Relaxed structures from a DFT study of these cases:
- an O vacancy with 2 N in place of 2 O beside it near the interface of amorphous SiO2 on amorphous InGaZnO4 (model 2)
- an O vacancy near the interface of amorphous SiO2 on amorphous InGaZnO4 (model 2)

They can include metastable forms and reference structures, such as a clean host or a free molecule. Learned potentials proposed many of the starting structures, and made any amorphous part.

A periodic cell (Ga20In20N2O147Si35Zn20, charge +2), relaxed in r2SCAN:
244
Lattice="11 0 0 0 11 0 0 0 26.7144" pbc="T T T"
In 10.955 9.013 0.017
In 8.36 5.742 0.069
O 3.565 9.067 0.081
Zn 9.022 1.165 0.234
O 6.987 1.432 0.197
O 7.235 3.917 0.548
Zn 10.756 3.523 0.571
O 6.649 6.863 0.714
Zn 5.872 0.125 0.943
O 6.76 9.442 0.884
Ga 2.567 10.521 1.02
O 9.716 10.542 0.999
Zn 2.721 7.563 1.069
O 9.753 7.838 1.328
Zn 2.409 2.522 1.69
O 3.849 6.226 1.704
O 1.49 9.122 1.694
O 4.214 0.019 1.797
O 9.601 2.44 1.879
O 1.044 4.055 2.005
O 1.619 0.818 2.125
O 9.015 5.343 2.108
In 8.444 9.22 2.244
Zn 10.545 0.65 2.445
Zn 10.617 6.585 2.447
In 7.853 3.446 2.6
In 5.657 6.598 2.56
O 3.524 3.305 2.994
In 2.738 5.202 3.171
O 1.353 6.816 3.243
O 6.603 2.013 3.428
O 7.368 7.657 3.388
Ga 1.656 8.622 3.449
Ga 4.534 10.275 3.484
In 10.931 3.416 3.634
O 8.933 10.768 3.58
O 6.673 5.065 3.683
Ga 8.352 5.995 3.832
O 3.499 8.751 3.773
O 6.328 10.215 3.788
Zn 4.828 2.451 4.083
Zn 1.942 0.803 4.159
O 0.175 1.506 4.311
O 9.128 4.016 4.407
O 4.383 6.26 4.388
O 3.833 0.647 4.51
Ga 7.367 0.667 4.468
O 9.87 6.811 4.451
O 1.028 9.918 4.583
O 1.456 4.49 5.032
Zn 6.818 8.681 5.044
Zn 10.066 10.986 5.204
Ga 5.592 5.24 5.49
Ga 3.702 7.675 5.497
O 8.662 1.286 5.722
O 4.464 3.648 5.715
In 0.205 6.1 5.856
O 4.974 8.995 6.02
O 6.842 6.884 6.119
O 8.177 9.665 6.097
O 6.153 1.053 6.215
Ga 2.643 3.559 6.187
N 1.796 7.669 6.175
In 9.063 3.186 6.437
O 7.009 4.324 6.396
Ga 1.346 9.497 6.394
In 4.313 0.152 6.539
O 2.38 1.749 6.46
O 4.345 6.368 6.916
O 9.657 5.134 7.009
O 0.011 10.671 6.984
Zn 6.081 2.806 7.223
Ga 7.931 5.839 7.202
Zn 7.732 0.511 7.376
O 2.741 10.081 7.409
Ga 0.871 1.286 7.51
N 1.467 6.896 7.518
Zn 5.654 7.742 7.481
O 10.873 2.832 7.559
Ga 8.612 8.937 7.634
O 2.448 4.187 7.983
O 7.965 2.335 8.172
Ga 3.099 5.977 8.209
O 8.945 7.32 8.19
O 4.55 0.694 8.636
Zn 0.357 4.35 8.72
Zn 3.283 2.467 8.87
O 5.337 3.24 8.939
O 7.251 5.575 8.944
O 8.169 10.177 8.887
O 5.525 8.739 9.027
O 1.681 1.245 9.162
In 3.7 9.793 9.246
Ga 0.848 7.617 9.298
O 10.895 6.063 9.622
O 4.208 5.866 9.72
Ga 5.756 4.821 9.781
Ga 8.952 6.025 9.774
O 2.652 7.924 9.793
Ga 8.605 2.589 9.865
O 9.96 1.357 10.086
Zn 9.665 10.471 10.167
O 0.086 9.049 10.329
In 5.37 1.491 10.422
O 9.225 4.239 10.43
In 6.909 8.923 10.535
Ga 0.672 1.843 10.56
O 3.659 2.601 10.811
O 1.004 3.673 10.798
O 7.336 2.049 11.136
O 8.197 7.133 11.082
O 3.367 10.555 11.115
Ga 3.759 7.093 11.18
O 5.939 10.666 11.372
Ga 2.71 3.878 11.624
O 6.061 4.788 11.599
O 8.568 9.765 11.682
In 1.523 9.931 11.732
O 5.44 7.867 11.844
Zn 10.537 4.616 11.908
O 0.814 0.935 12.126
O 3.038 5.636 12.182
In 9.683 8.076 12.372
O 10.875 6.399 12.511
O 2.838 8.221 12.466
In 7.436 0.363 12.649
Zn 7.013 3.414 12.598
In 6.831 6.372 12.722
In 4.345 9.729 12.854
Zn 1.508 6.985 13.216
O 2.584 3.384 13.387
O 0.349 9.047 13.355
O 8.13 4.719 13.533
O 6.134 2.004 13.55
O 10.408 3.495 13.621
O 8.229 7.521 13.844
O 2.454 10.526 13.842
O 8.982 0.754 13.862
In 0.968 2.042 13.873
In 3.505 5.025 14.239
O 5.717 10.6 14.159
O 5.32 6.188 14.318
Si 1.17 9.871 14.539
Si 9.227 4.1 14.595
Si 5.61 1.108 14.807
O 0.165 0.065 15.027
O 2.187 6.452 15.069
Si 9.518 10.995 15.154
O 4.113 1.502 15.258
O 8.969 9.49 15.255
Si 8.176 8.102 15.364
O 8.397 3.022 15.465
O 4.041 8.202 15.526
Si 5.317 7.199 15.625
O 1.623 2.495 15.711
O 9.87 5.091 15.724
O 6.596 8.149 15.717
O 1.462 8.886 15.77
Si 2.554 7.731 16.036
O 6.588 1.252 16.091
O 3.898 3.966 16.136
Si 3.136 2.419 16.152
O 9.154 0.737 16.528
Si 8.016 1.88 16.537
O 8.859 7.275 16.543
O 5.121 6.194 16.876
Si 9.408 5.861 17.086
Si 4.672 4.737 17.411
O 2.621 7.492 17.611
O 3.141 1.972 17.683
O 5.937 3.89 17.864
O 8.243 5.081 17.885
O 8.021 2.446 18.04
O 10.575 6.174 18.153
O 0.72 0.797 18.39
Si 7.42 3.854 18.532
O 3.641 4.852 18.619
Si 1.984 1.784 18.792
Si 2.602 7.92 19.179
O 9.835 9.785 19.238
O 1.365 3.2 19.256
O 3.005 9.463 19.423
Si 10.834 0.052 19.544
Si 10.869 6.562 19.71
O 1.145 7.544 19.739
O 2.855 1.09 19.969
O 3.66 7.045 20.012
O 7.395 3.896 20.138
Si 3.797 5.451 20.13
O 9.921 1.137 20.354
O 9.7 7.435 20.429
O 0.126 5.171 20.516
Si 2.541 10.598 20.496
Si 9.283 8.992 20.59
O 0.945 10.476 20.587
Si 1.249 4.006 20.655
O 5.253 5.213 20.705
O 2.656 4.735 21.011
O 7.692 9.036 20.952
Si 6.494 4.454 21.365
Si 9.383 0.586 21.789
O 0.973 2.889 21.794
O 9.81 9.975 21.831
O 7.761 0.529 21.899
O 3.166 10.478 21.953
O 7.313 5.503 22.247
Si 7.226 10.001 22.199
O 5.898 3.247 22.257
O 5.633 9.873 22.266
O 10.024 1.513 22.944
Si 4.391 10.611 22.966
Si 0.442 2.267 23.172
O 4.867 1.099 23.356
O 9.578 4.945 23.403
O 8.828 7.376 23.386
Si 8.235 5.865 23.515
Si 5.316 2.617 23.601
O 7.794 9.695 23.702
O 1.368 1.218 24.02
O 3.963 3.357 24.177
O 0.908 5.993 24.249
O 0.449 3.462 24.255
O 3.89 9.91 24.327
Si 8.842 8.655 24.372
Si 10.747 4.881 24.485
O 6.454 2.775 24.767
O 3.2 7.337 24.775
O 10.27 9.205 24.823
O 7.516 5.614 24.915
Si 2.035 6.356 25.345
Si 4.014 8.647 25.296
O 5.588 8.284 25.395
Si 1.189 1.268 25.637
Si 3.46 3.516 25.697
O 8.164 8.153 25.805
O 2.738 4.95 25.889
O 10.215 4.916 26.047
O 10.777 1.825 26.224
O 1.51 10.8 26.235
O 2.375 2.352 26.253
Si 6.355 2.88 26.379
Si 6.716 8.21 26.519
O 1.287 7.131 26.56
O 4.748 3.168 26.676

A periodic cell (Ga20In20N2O147Si35Zn20, charge +3, net moment 1 μB), relaxed in r2SCAN:
244
Lattice="11 0 0 0 11 0 0 0 26.7144" pbc="T T T"
In 8.394 5.721 0.035
In 0.049 9.011 0.037
O 3.608 9.037 0.129
Zn 9.075 1.177 0.206
O 7.035 1.43 0.174
O 7.269 3.912 0.535
Zn 10.788 3.524 0.555
O 6.718 6.863 0.725
Zn 5.908 0.116 0.874
O 6.82 9.441 0.896
Ga 2.627 10.513 1.034
O 9.804 10.578 1.047
Zn 2.744 7.518 1.135
O 9.815 7.878 1.359
Zn 2.404 2.529 1.663
O 3.943 6.171 1.694
O 1.524 9.163 1.715
O 4.281 0.047 1.788
O 9.633 2.41 1.823
O 1.075 4.06 1.987
O 9.098 5.324 2.063
O 1.666 0.823 2.163
In 8.471 9.194 2.272
Zn 10.71 6.569 2.404
Zn 10.58 0.663 2.491
In 7.91 3.403 2.552
In 5.727 6.595 2.554
O 3.485 3.242 3.044
O 1.505 6.848 3.021
In 2.807 5.191 3.169
O 6.656 1.999 3.437
O 7.46 7.601 3.421
Ga 4.643 10.258 3.45
Ga 1.736 8.634 3.469
O 9.021 10.792 3.532
O 6.756 5.036 3.644
In 0.015 3.493 3.674
O 3.616 8.73 3.687
Ga 8.481 5.936 3.803
O 6.447 10.179 3.807
Zn 4.857 2.385 4.036
O 0.147 1.505 4.202
Zn 1.997 0.864 4.262
O 9.137 3.953 4.357
O 4.468 6.214 4.411
O 10.048 6.66 4.41
O 3.938 0.593 4.517
Ga 7.39 0.676 4.506
O 1.075 9.974 4.555
O 1.504 4.534 5.019
Zn 6.904 8.594 5.085
Zn 10.042 10.806 5.237
Ga 5.739 5.142 5.353
Ga 3.759 7.666 5.436
O 4.559 3.599 5.667
O 8.714 1.192 5.764
N 1.785 7.731 5.771
O 8.518 9.376 5.936
In 0.273 6.163 6.047
O 5.072 8.957 5.975
Ga 2.719 3.535 6.092
O 6.239 1.006 6.241
O 2.254 1.728 6.199
O 6.754 6.794 6.193
In 9.062 3.174 6.385
O 7.053 4.255 6.382
Ga 1.375 9.489 6.372
In 4.45 0.018 6.524
O 9.602 5.14 6.979
O 4.051 6.559 7.005
O 0.053 10.658 6.972
Zn 6.053 2.8 7.231
Ga 7.887 5.782 7.27
O 2.812 10.017 7.333
Ga 0.872 1.31 7.426
Zn 7.792 0.585 7.462
O 10.87 2.844 7.478
Zn 5.55 7.672 7.545
Ga 8.712 8.902 7.617
O 2.609 4.066 7.87
O 7.973 2.412 8.159
N 1.022 6.291 8.203
Ga 2.92 5.952 8.305
O 8.906 7.287 8.308
Zn 0.406 4.409 8.522
O 4.516 0.725 8.597
Zn 3.311 2.482 8.841
O 8.202 10.197 8.776
O 5.373 3.226 8.973
O 7.127 5.606 8.988
O 5.479 8.812 9.004
O 1.681 1.302 9.08
In 3.622 9.839 9.251
Ga 0.758 7.673 9.524
O 2.629 7.954 9.745
Ga 8.585 2.717 9.849
Ga 5.654 4.82 9.837
O 4.091 5.822 9.78
Ga 8.75 6.175 9.91
O 9.934 1.482 10.06
O 0.284 9.445 10.058
Zn 9.676 10.571 10.091
O 9.297 4.4 10.299
In 5.327 1.527 10.432
Ga 0.671 1.942 10.466
In 6.808 8.976 10.544
O 10.444 6.929 10.646
O 0.98 3.794 10.705
O 3.616 2.661 10.793
O 7.331 2.157 11.121
O 3.379 10.629 11.125
Ga 3.668 7.143 11.175
O 7.875 7.196 11.189
O 5.946 10.738 11.351
Ga 2.676 3.958 11.591
O 8.57 9.809 11.579
O 5.943 4.812 11.659
In 1.478 10.081 11.707
Zn 10.485 4.537 11.897
O 5.287 7.951 11.885
O 0.797 1.071 12.062
O 2.932 5.713 12.217
In 9.558 8.079 12.35
O 2.689 8.294 12.409
In 7.448 0.428 12.59
Zn 6.932 3.454 12.634
O 10.791 6.278 12.772
In 6.672 6.416 12.794
In 4.268 9.746 12.87
Zn 1.483 7.046 13.244
O 2.511 3.427 13.345
O 0.242 9.06 13.287
O 6.093 1.99 13.516
O 8.083 4.763 13.511
O 10.34 3.503 13.614
O 8.944 0.796 13.843
O 2.342 10.559 13.806
In 0.931 2.065 13.867
O 8.163 7.542 13.863
O 5.646 10.599 14.154
In 3.412 5.025 14.27
O 5.218 6.207 14.364
Si 1.063 9.873 14.492
Si 9.163 4.135 14.589
Si 5.562 1.11 14.785
O 0.093 0.08 14.999
Si 9.449 0.032 15.145
O 2.114 6.477 15.079
O 4.068 1.537 15.224
O 8.872 9.54 15.248
Si 8.113 8.136 15.382
O 8.321 3.068 15.455
O 3.961 8.241 15.531
O 1.589 2.526 15.698
O 9.823 5.134 15.701
Si 5.232 7.233 15.664
O 6.531 8.154 15.738
O 1.366 8.888 15.718
Si 2.474 7.764 16.044
O 6.54 1.269 16.068
Si 3.098 2.425 16.156
O 3.84 3.984 16.155
O 9.11 0.79 16.512
Si 7.957 1.916 16.529
O 8.833 7.321 16.546
O 5.019 6.236 16.912
Si 9.378 5.899 17.079
Si 4.618 4.758 17.429
O 2.536 7.543 17.617
O 3.11 1.945 17.672
O 5.909 3.93 17.835
O 8.211 5.113 17.864
O 7.971 2.476 18.031
O 10.548 6.2 18.146
O 0.708 0.792 18.423
Si 7.384 3.893 18.517
O 3.615 4.838 18.658
Si 1.977 1.778 18.811
Si 2.559 7.938 19.197
O 1.37 3.204 19.256
O 9.841 9.781 19.274
O 2.969 9.476 19.45
Si 10.826 0.057 19.586
Si 10.837 6.562 19.714
O 1.113 7.544 19.77
O 2.86 1.097 19.986
O 3.636 7.058 19.995
O 7.362 3.946 20.118
Si 3.77 5.468 20.158
O 9.899 1.135 20.387
O 9.668 7.426 20.443
O 0.093 5.159 20.499
Si 2.535 10.613 20.533
Si 9.274 8.989 20.619
O 0.939 10.512 20.645
Si 1.23 4.01 20.654
O 5.223 5.252 20.755
O 2.62 4.762 21.035
O 7.684 9.042 20.985
Si 6.49 4.495 21.369
Si 9.383 0.582 21.829
O 0.961 2.881 21.784
O 9.805 9.966 21.866
O 7.763 0.532 21.956
O 3.175 10.481 21.984
O 7.346 5.535 22.231
Si 7.228 10.001 22.239
O 5.923 3.271 22.257
O 5.638 9.866 22.319
O 10.046 1.5 22.981
Si 4.397 10.62 23.001
Si 0.465 2.262 23.174
O 4.876 1.115 23.362
O 9.618 4.955 23.39
O 8.897 7.388 23.404
Si 8.277 5.879 23.496
Si 5.339 2.631 23.593
O 7.806 9.685 23.741
O 1.414 1.221 24.014
O 3.994 3.379 24.18
O 0.491 3.467 24.248
O 0.95 6.005 24.255
Si 8.881 8.665 24.391
O 3.914 9.933 24.381
Si 10.79 4.887 24.47
O 6.484 2.781 24.754
O 3.244 7.345 24.79
O 7.543 5.62 24.89
O 10.291 9.255 24.871
Si 4.051 8.651 25.329
Si 2.077 6.364 25.352
O 5.631 8.299 25.418
Si 1.241 1.267 25.629
Si 3.498 3.528 25.7
O 8.218 8.136 25.821
O 2.772 4.958 25.907
O 10.253 4.918 26.033
O 10.825 1.819 26.207
O 1.572 10.809 26.248
O 2.413 2.36 26.257
Si 6.388 2.877 26.362
Si 6.768 8.207 26.526
O 1.329 7.142 26.571
O 4.785 3.165 26.678

A periodic cell (Ga20In20N2O147Si35Zn20, charge +4), relaxed in r2SCAN:
244
Lattice="11 0 0 0 11 0 0 0 26.7144" pbc="T T T"
O 6.892 1.383 0.119
O 3.539 9.113 0.077
O 7.224 3.849 0.54
Zn 10.738 3.563 0.612
O 6.572 6.831 0.688
Zn 5.73 0.081 0.835
O 6.667 9.433 0.814
O 9.532 10.581 0.785
Zn 2.681 7.608 1.008
Ga 2.507 10.526 1.045
O 9.755 8.013 1.441
Zn 2.458 2.543 1.656
O 3.708 6.257 1.738
O 1.476 9.116 1.737
O 4.124 0.074 1.827
O 9.699 2.518 2.025
O 1.072 4.061 2.037
O 8.966 5.447 2.037
Zn 10.441 0.637 2.143
O 1.466 0.884 2.179
In 8.346 9.389 2.193
Zn 10.623 6.646 2.372
In 5.538 6.662 2.505
In 7.948 3.566 2.618
O 3.549 3.309 2.983
In 2.706 5.187 3.228
O 7.186 7.854 3.275
O 6.668 2.212 3.493
O 1.242 6.8 3.492
Ga 1.655 8.607 3.481
Ga 4.565 10.347 3.521
O 9.028 10.939 3.472
In 0.105 3.1 3.623
O 6.739 5.182 3.624
Ga 8.239 6.33 3.599
O 6.387 10.386 3.709
O 3.507 8.804 3.81
Zn 1.962 0.732 4.114
Zn 4.85 2.532 4.118
O 4.437 6.303 4.383
O 9.703 7.058 4.352
O 3.837 0.706 4.549
Ga 7.4 0.822 4.473
O 9.569 4.144 4.503
O 1.009 9.912 4.588
O 0.474 1.587 4.917
Zn 6.884 8.815 5.021
O 1.612 4.53 5.071
Zn 10.076 0.055 5.174
In 10.873 5.724 5.349
Ga 5.751 5.299 5.402
Ga 3.849 7.748 5.485
O 8.712 1.389 5.705
O 4.576 3.785 5.726
O 5.101 9.102 5.961
O 8.371 9.685 5.952
O 6.854 6.912 6.06
O 6.223 1.138 6.203
Ga 2.79 3.762 6.333
O 7.153 4.368 6.319
Ga 1.293 9.705 6.413
In 9.164 3.265 6.495
N 1.822 7.848 6.462
In 4.388 0.258 6.577
O 2.683 1.966 6.828
O 9.722 5.288 7.014
O 4.324 6.568 6.951
O 0.006 10.817 7.039
Zn 6.168 2.925 7.218
Ga 7.973 5.924 7.2
O 2.844 10.027 7.305
Zn 7.797 0.645 7.403
Ga 0.922 1.441 7.465
N 1.599 7.219 7.505
Zn 5.765 7.823 7.454
O 10.963 2.984 7.598
Ga 8.673 9.038 7.566
O 2.454 4.475 8.055
O 8.036 2.446 8.186
O 8.744 7.431 8.25
Ga 3.226 6.165 8.366
O 4.634 0.61 8.666
Zn 3.317 2.344 8.833
Zn 0.505 4.412 8.818
O 8.207 10.284 8.797
O 5.358 3.216 8.923
O 7.332 5.463 8.919
O 5.541 8.708 9.047
O 1.652 1.2 9.161
In 3.725 9.757 9.226
Ga 0.765 7.67 9.414
O 10.838 6.123 9.53
O 2.651 7.707 9.621
Ga 5.845 4.755 9.815
O 4.413 5.921 9.775
Ga 8.934 6.002 9.819
Ga 8.619 2.63 9.918
O 9.961 1.393 10.101
Zn 9.646 10.518 10.16
O 0.126 9.14 10.333
In 5.393 1.462 10.455
O 9.246 4.257 10.516
Ga 0.678 1.859 10.55
In 6.923 8.872 10.557
O 3.664 2.566 10.766
O 1.024 3.694 10.79
O 7.343 2.029 11.15
O 8.186 7.109 11.119
O 3.374 10.498 11.076
Ga 3.857 7.014 11.242
O 5.948 10.625 11.382
Ga 2.736 3.827 11.63
O 6.116 4.736 11.628
O 8.582 9.746 11.65
In 1.523 10.003 11.774
O 5.476 7.851 11.908
Zn 10.542 4.598 11.983
O 0.833 0.979 12.134
O 3.086 5.58 12.19
O 2.83 8.188 12.334
O 10.918 6.425 12.406
In 9.671 8.071 12.425
In 7.429 0.322 12.678
Zn 7.026 3.366 12.664
In 6.852 6.321 12.779
In 4.362 9.675 12.846
Zn 1.526 6.985 13.199
O 2.589 3.342 13.386
O 0.368 9.018 13.357
O 6.109 1.951 13.554
O 8.137 4.691 13.569
O 10.416 3.497 13.66
O 2.469 10.46 13.82
O 9.001 0.711 13.851
In 0.955 2.042 13.907
O 8.254 7.476 13.88
O 5.709 10.555 14.163
In 3.495 4.981 14.269
O 5.313 6.153 14.328
Si 9.224 4.077 14.642
Si 1.179 9.841 14.552
Si 5.592 1.06 14.824
O 0.181 0.047 15.018
O 2.178 6.444 15.041
O 8.991 9.454 15.249
Si 9.53 10.963 15.157
O 4.099 1.453 15.285
Si 8.182 8.075 15.399
O 8.396 2.974 15.471
O 4.037 8.169 15.523
Si 5.316 7.169 15.637
O 1.621 2.485 15.733
O 6.594 8.121 15.714
O 9.857 5.072 15.763
O 1.466 8.868 15.785
Si 2.551 7.702 16.043
O 6.59 1.2 16.089
O 3.897 3.929 16.142
Si 3.132 2.385 16.181
O 9.16 0.699 16.529
Si 8.012 1.832 16.547
O 8.849 7.256 16.588
O 5.118 6.161 16.883
Si 9.384 5.834 17.129
Si 4.66 4.708 17.423
O 2.607 7.457 17.614
O 3.116 1.949 17.712
O 5.911 3.842 17.877
O 8.207 5.043 17.895
O 8.009 2.401 18.044
O 10.545 6.132 18.198
O 0.675 0.791 18.403
Si 7.397 3.804 18.535
O 3.602 4.837 18.604
Si 1.943 1.772 18.809
Si 2.571 7.904 19.18
O 1.325 3.191 19.271
O 9.776 9.781 19.253
O 2.971 9.449 19.419
Si 10.788 0.04 19.552
Si 10.844 6.552 19.743
O 1.11 7.545 19.737
O 2.8 1.075 19.994
O 3.617 7.027 20.023
O 7.374 3.826 20.14
Si 3.767 5.434 20.115
O 9.887 1.126 20.38
O 9.671 7.425 20.457
Si 2.49 10.573 20.493
O 0.12 5.173 20.568
O 5.243 5.204 20.642
Si 9.242 8.979 20.602
O 0.895 10.444 20.587
Si 1.232 3.995 20.67
O 2.654 4.7 21.019
O 7.649 9.02 20.969
Si 6.459 4.435 21.325
Si 9.343 0.569 21.806
O 0.951 2.878 21.816
O 7.722 0.517 21.941
O 9.762 9.958 21.857
O 3.103 10.447 21.96
O 7.292 5.498 22.179
Si 7.177 9.987 22.205
O 5.829 3.269 22.25
O 5.584 9.876 22.274
O 9.983 1.497 22.973
Si 4.336 10.618 22.95
Si 0.404 2.253 23.176
O 4.794 1.112 23.343
O 9.505 4.884 23.42
O 8.808 7.331 23.384
Si 8.178 5.833 23.465
Si 5.242 2.629 23.578
O 7.723 9.65 23.722
O 1.312 1.199 24.054
O 3.887 3.36 24.177
O 0.415 3.443 24.278
O 0.82 5.993 24.268
O 3.849 9.937 24.337
Si 8.793 8.615 24.351
Si 10.684 4.851 24.485
O 6.379 2.791 24.752
O 7.393 5.588 24.839
O 3.096 7.366 24.81
O 10.212 9.197 24.796
Si 3.962 8.662 25.278
Si 1.947 6.357 25.354
O 5.521 8.239 25.367
Si 1.111 1.286 25.656
Si 3.394 3.53 25.69
O 8.13 8.085 25.805
O 2.667 4.959 25.901
O 10.146 4.894 26.054
O 10.684 1.841 26.248
O 2.308 2.358 26.282
O 1.405 10.825 26.309
Si 6.283 2.867 26.36
Si 6.659 8.176 26.478
Zn 8.865 1.095 26.567
O 1.194 7.124 26.592
O 4.683 3.18 26.68
In 8.241 5.673 26.678
In 10.882 9.009 26.692

A periodic cell (Ga20In20N2O147Si35Zn20, charge +4), relaxed in r2SCAN:
244
Lattice="11 0 0 0 11 0 0 0 26.7144" pbc="T T T"
O 4.647 3.089 0.074
O 1.164 6.871 0.104
O 3.682 8.92 0.103
Zn 8.859 1.29 0.168
O 6.856 1.356 0.312
In 10.743 9.033 0.251
Zn 10.866 3.368 0.624
O 7.176 3.852 0.603
O 6.652 6.798 0.631
O 6.63 9.443 0.656
Ga 2.66 10.289 0.815
O 9.512 10.616 0.93
Zn 2.719 7.528 1.102
Zn 5.737 0.109 1.228
Zn 0.129 5.985 1.626
O 3.864 0.301 1.677
Zn 2.911 2.046 1.673
O 3.833 6.184 1.681
O 1.502 9.109 1.732
O 9.537 2.425 1.786
O 9.192 5.498 1.83
O 1.05 4.242 1.99
O 9.753 8.101 1.993
In 8.135 9.598 2.196
Zn 10.323 0.688 2.405
In 5.691 6.602 2.429
O 1.202 1.212 2.594
In 8.214 3.693 2.771
O 3.511 3.166 3.052
Ga 8.749 6.839 3.062
In 2.876 5.131 3.163
O 7.211 7.958 3.225
O 6.277 10.669 3.166
O 6.971 5.279 3.425
O 1.18 6.726 3.365
Ga 1.519 8.543 3.501
O 6.794 2.386 3.598
O 8.947 10.922 3.635
In 0.673 2.997 3.718
O 3.363 8.73 3.886
Ga 4.669 10.175 3.917
Zn 4.936 2.495 4.151
Zn 1.936 0.508 4.311
O 9.972 3.999 4.327
O 4.597 6.27 4.305
Ga 7.42 0.892 4.461
O 3.833 0.657 4.621
O 0.856 9.751 4.733
O 9.341 6.848 4.802
O 1.891 4.463 4.987
Ga 6.103 5.234 5.106
In 0.167 5.814 5.125
Zn 7.103 8.57 5.096
O 0.732 1.623 5.33
Ga 4.239 7.75 5.382
O 5.278 9.273 5.472
Zn 9.841 10.76 5.488
O 8.796 1.395 5.72
O 4.847 3.892 5.651
O 6.297 0.891 6.046
O 7.607 4.483 6.037
O 6.692 6.841 6.062
O 8.38 9.517 6.097
Ga 3.11 3.909 6.339
In 9.431 3.246 6.357
Ga 8.498 6.226 6.445
Ga 1.155 9.625 6.579
In 4.446 0.376 6.724
O 2.929 2.129 6.928
O 10.051 5.228 6.872
N 1.006 6.828 6.962
O 4.069 6.998 7.022
Ga 1.06 1.632 7.238
O 2.834 10.021 7.207
O 0.036 10.926 7.245
Zn 7.737 0.81 7.376
N 0.805 7.949 7.432
Zn 6.577 3.708 7.461
O 10.977 2.974 7.817
Ga 8.03 9.006 7.83
O 2.476 4.648 7.955
Zn 5.924 6.923 7.981
O 8.783 7.322 8
O 8.085 2.615 8.078
Zn 0.402 4.829 8.388
Ga 3.175 6.267 8.43
O 5.141 3.593 8.609
O 6.383 8.662 8.647
O 8.416 10.573 8.695
O 4.558 0.636 8.837
Zn 3.546 2.5 8.826
O 7.065 5.459 8.832
O 1.632 1.21 9.128
Zn 10.261 10.741 9.162
In 2.866 10.441 9.278
Ga 0.67 7.813 9.437
Ga 8.738 6.082 9.583
O 10.702 6.299 9.603
O 4.579 6.213 9.687
O 2.481 7.491 9.658
Ga 8.585 2.76 9.813
Ga 5.691 4.72 9.928
O 0.748 9.618 9.983
O 9.844 1.414 10.255
O 9.152 4.384 10.373
Ga 0.613 1.994 10.475
O 3.766 2.738 10.728
O 1.017 3.765 10.744
In 6.88 8.757 10.658
O 7.277 2.117 10.994
In 5.113 1.164 11.061
O 8.015 6.959 11.116
Ga 3.713 7.094 11.198
O 8.941 9.472 11.228
O 3.504 10.601 11.269
O 6.333 10.544 11.51
Ga 2.674 3.863 11.619
In 8.296 0.376 11.714
O 5.907 4.626 11.708
Zn 10.531 4.716 11.745
O 5.348 7.844 11.938
In 1.516 10.144 11.974
O 0.841 1.121 12.09
O 3.04 5.629 12.133
O 2.725 8.274 12.344
O 10.876 6.453 12.423
In 9.534 7.969 12.499
Zn 6.876 3.18 12.668
In 6.721 6.178 12.774
O 5.507 1.908 13.111
In 4.322 9.496 13.088
Zn 1.426 7.079 13.237
O 2.484 3.407 13.371
O 0.27 9.019 13.387
O 10.349 3.63 13.487
O 8.793 0.661 13.645
O 7.879 4.479 13.677
In 0.822 2.157 13.891
O 8.132 7.236 13.895
O 2.279 10.506 13.966
In 3.378 5.03 14.243
O 5.179 6.172 14.329
O 5.413 10.572 14.349
Si 5.322 1.161 14.563
Si 9.194 4.069 14.573
Si 0.966 9.87 14.649
O 8.915 9.298 14.944
O 10.906 0.054 15.025
O 2.059 6.493 15.044
Si 9.249 10.881 14.959
O 3.879 1.592 15.163
Si 8.057 7.992 15.345
O 8.819 2.807 15.492
O 3.909 8.207 15.47
O 6.423 1.738 15.609
O 9.733 5.175 15.648
Si 5.191 7.196 15.624
O 6.474 8.146 15.642
O 1.433 2.583 15.74
O 1.303 8.884 15.868
Si 2.964 2.461 16.139
Si 2.43 7.741 16.055
O 3.716 4.014 16.153
O 8.598 0.402 16.326
Si 7.858 1.833 16.345
O 8.681 7.264 16.621
O 4.991 6.222 16.89
Si 9.292 5.83 17.082
Si 4.547 4.75 17.408
O 3.025 1.925 17.637
O 2.581 7.46 17.614
O 5.822 3.893 17.788
O 8.187 4.938 17.847
O 7.799 2.311 17.878
O 10.464 6.134 18.148
O 0.651 0.729 18.436
Si 7.293 3.731 18.445
O 3.562 4.825 18.655
Si 1.925 1.721 18.793
Si 2.551 7.857 19.196
O 1.317 3.138 19.266
O 9.824 9.708 19.313
O 2.938 9.402 19.439
Si 10.802 10.989 19.617
Si 10.805 6.484 19.706
O 1.093 7.451 19.728
O 2.842 1.035 19.942
O 3.614 6.998 20.045
O 7.242 3.703 20.055
Si 3.737 5.4 20.171
O 9.862 1.055 20.426
O 0.058 5.087 20.509
O 9.664 7.352 20.474
Si 2.531 10.557 20.507
Si 1.197 3.939 20.66
Si 9.267 8.909 20.652
O 0.935 10.467 20.67
O 5.181 5.123 20.765
O 2.585 4.69 21.045
O 7.683 8.951 21.052
Si 6.459 4.342 21.321
O 0.949 2.799 21.795
Si 9.37 0.497 21.87
O 9.809 9.885 21.905
O 3.225 10.44 21.94
O 7.755 0.43 22.055
O 7.417 5.41 22.05
Si 7.25 9.889 22.324
O 5.918 3.208 22.351
O 5.662 9.754 22.454
O 10.034 1.427 23.016
Si 4.387 10.54 23.019
Si 0.462 2.172 23.179
O 4.851 1.026 23.441
O 9.552 4.761 23.409
Si 8.247 5.746 23.378
O 8.935 7.229 23.393
Si 5.303 2.553 23.668
O 7.878 9.538 23.806
O 1.371 1.109 24.052
O 3.929 3.276 24.244
O 0.524 3.384 24.259
O 0.797 5.945 24.369
Si 8.938 8.479 24.412
O 3.806 9.792 24.35
Si 10.711 4.739 24.497
O 7.379 5.519 24.703
O 6.388 2.71 24.883
O 3.046 7.244 24.956
O 10.361 8.968 24.975
O 5.58 8.084 25.269
Si 4.023 8.503 25.259
Si 1.92 6.207 25.478
Si 1.129 1.189 25.653
Si 3.394 3.401 25.748
O 8.226 7.962 25.845
O 2.636 4.813 25.965
O 10.16 4.743 26.056
O 10.714 1.759 26.194
O 2.34 2.205 26.312
Si 6.707 8.137 26.414
O 1.37 10.734 26.351
Si 6.267 2.796 26.496
In 8.195 5.499 26.546
